Relaxed structures from a DFT study of S on O's site next to interstitial O in SiO2 (P3221)

They can include metastable forms, forms that only their symmetry keeps from distorting, and reference structures, such as a clean host or a free molecule. Many lattices were held, and may come from another functional. Learned potentials proposed many of the starting structures, and made any amorphous part.

A supercell with the defect (96 O, 1 S and 48 Si atoms, charge -2), relaxed in r2SCAN:
145
Lattice="-12.2981 4.2602 0 -2.4596 -12.7805 0 7.3788 4.2602 10.8321" pbc="T T T"
Si -10.998 -1.995 0.001
Si -6.088 -1.983 0.011
Si -3.619 -6.258 0.076
Si -1.187 -1.986 0.11
O -11.804 -6.043 0.464
O -6.998 -5.905 0.504
O -9.529 -1.742 0.626
O -7.138 2.557 0.568
O -4.821 -10.161 0.728
O -2.137 -6.022 0.674
O -4.648 -1.716 0.691
O -12.013 2.358 0.729
O -4.783 1.64 0.914
O -9.528 1.742 1.12
O -9.421 -6.685 1.203
O -11.961 -2.475 1.203
O -7.092 -2.496 1.168
S -2.035 -11.693 1.339
O -4.612 -6.645 1.284
O -2.2 -2.404 1.3
Si -10.944 -6.522 1.74
Si -6.144 1.981 1.714
Si -1.123 -6.495 1.839
Si -6.144 -6.436 1.782
Si -8.555 -2.265 1.81
Si -3.689 -2.245 1.885
Si -10.938 1.967 1.855
Si -4.708 -10.367 2.34
O -6.783 -7.762 2.325
O -6.696 0.576 2.322
O -9.08 -3.652 2.427
O -4.188 -3.679 2.435
O -11.377 -7.91 2.45
O -1.593 -7.849 2.539
O -11.384 0.554 2.506
O -2.207 0.818 2.649
O -3.43 -9.622 2.942
O -10.994 -5.374 2.895
O -6.036 3.034 2.908
O -6.142 -5.321 2.957
O -1.067 -5.346 2.976
O -8.491 -1.176 3.005
O -3.735 -1.235 3.143
O 1.516 -1.239 3.062
O -3.52 2.961 3.115
Si -7.309 -8.779 3.545
Si -2.56 -8.511 3.638
Si -9.995 -4.321 3.587
Si -5.14 -4.258 3.612
Si -0.078 -4.267 3.642
Si -7.537 0.002 3.575
Si -9.89 4.267 3.592
Si -2.889 -0.03 3.819
O -8.361 -7.543 4.152
O -8.452 1.141 4.249
O -3.548 -7.394 4.272
O -10.865 -3.168 4.317
O -6.029 -3.085 4.261
O -0.985 -3.09 4.261
O 1.484 1.101 4.329
O -9.055 -5.032 4.678
O -6.553 -0.58 4.721
O -3.871 0.862 4.725
O -1.643 -9.139 4.813
O -4.22 -4.914 4.77
O 0.812 -4.923 4.817
O -1.707 -0.622 4.753
O -8.927 3.664 4.772
O -4.499 3.566 5.145
Si -8.503 -6.443 5.279
Si -3.665 -6.28 5.425
Si -1.108 -1.957 5.402
Si -6.043 -1.947 5.404
Si 1.334 2.248 5.437
Si -8.476 2.264 5.417
Si 1.331 -6.304 5.466
Si -3.775 2.214 5.625
O -7.088 -6.084 5.995
O -2.193 -6.022 6.034
O -4.57 -1.777 6.035
O 0.335 -1.644 6.045
O -2.211 2.47 6.019
O -7.034 2.378 6.123
O 2.764 2.531 6.126
O -9.541 -1.781 6.163
O -7.067 5.914 6.485
O -4.647 -6.803 6.602
O 0.274 -6.778 6.593
O -2.088 -2.495 6.566
O 2.767 -2.477 6.557
O -7.043 -2.398 6.583
O 0.279 1.754 6.565
O -4.57 1.775 6.981
Si -6.128 -6.524 7.205
Si -1.192 -6.51 7.202
Si -3.562 -2.292 7.191
Si 1.316 -2.212 7.196
Si -1.191 1.995 7.178
Si 3.83 1.969 7.2
Si -8.479 -2.259 7.29
Si -6.111 1.989 7.392
O -4.013 -3.739 7.745
O 0.724 -3.592 7.789
O -1.709 0.623 7.846
O -1.696 -7.889 7.865
O -8.907 -3.699 7.878
O 3.275 0.609 7.876
O -6.647 0.618 8.037
O -4.225 4.94 7.953
O -6.047 -5.324 8.287
O -1.16 -5.346 8.321
O -1.121 3.123 8.34
O -3.52 -1.18 8.362
O 1.399 -1.133 8.395
O 3.959 3.086 8.364
O 3.835 -5.445 8.492
O -6.165 3.183 8.485
Si -5.059 -4.203 8.903
Si 2.405 -8.535 9.023
Si -0.214 -4.205 8.957
Si -2.64 0 9.014
Si 2.344 0.001 9.045
Si -0.194 4.261 9.003
Si -5.162 4.29 9.095
Si -7.543 -0.058 9.203
O -5.84 -2.888 9.359
O 1.465 -7.338 9.557
O -1.115 -3.054 9.632
O -1.136 5.41 9.62
O -3.573 1.134 9.683
O 1.416 1.154 9.689
O 3.771 -3.182 9.812
O -6.103 5.396 9.791
O -4.221 -4.866 10.121
O 0.717 -4.87 10.081
O -1.671 -0.563 10.173
O 3.277 -0.627 10.201
O -4.176 3.636 10.2
O 0.737 3.631 10.167
O 5.704 3.637 10.251
O -6.597 -0.644 10.353
Si 1.226 -6.252 10.732
Si -5.984 -2.107 10.823
Si -1.119 -1.936 10.811
Si -1.208 6.552 10.768
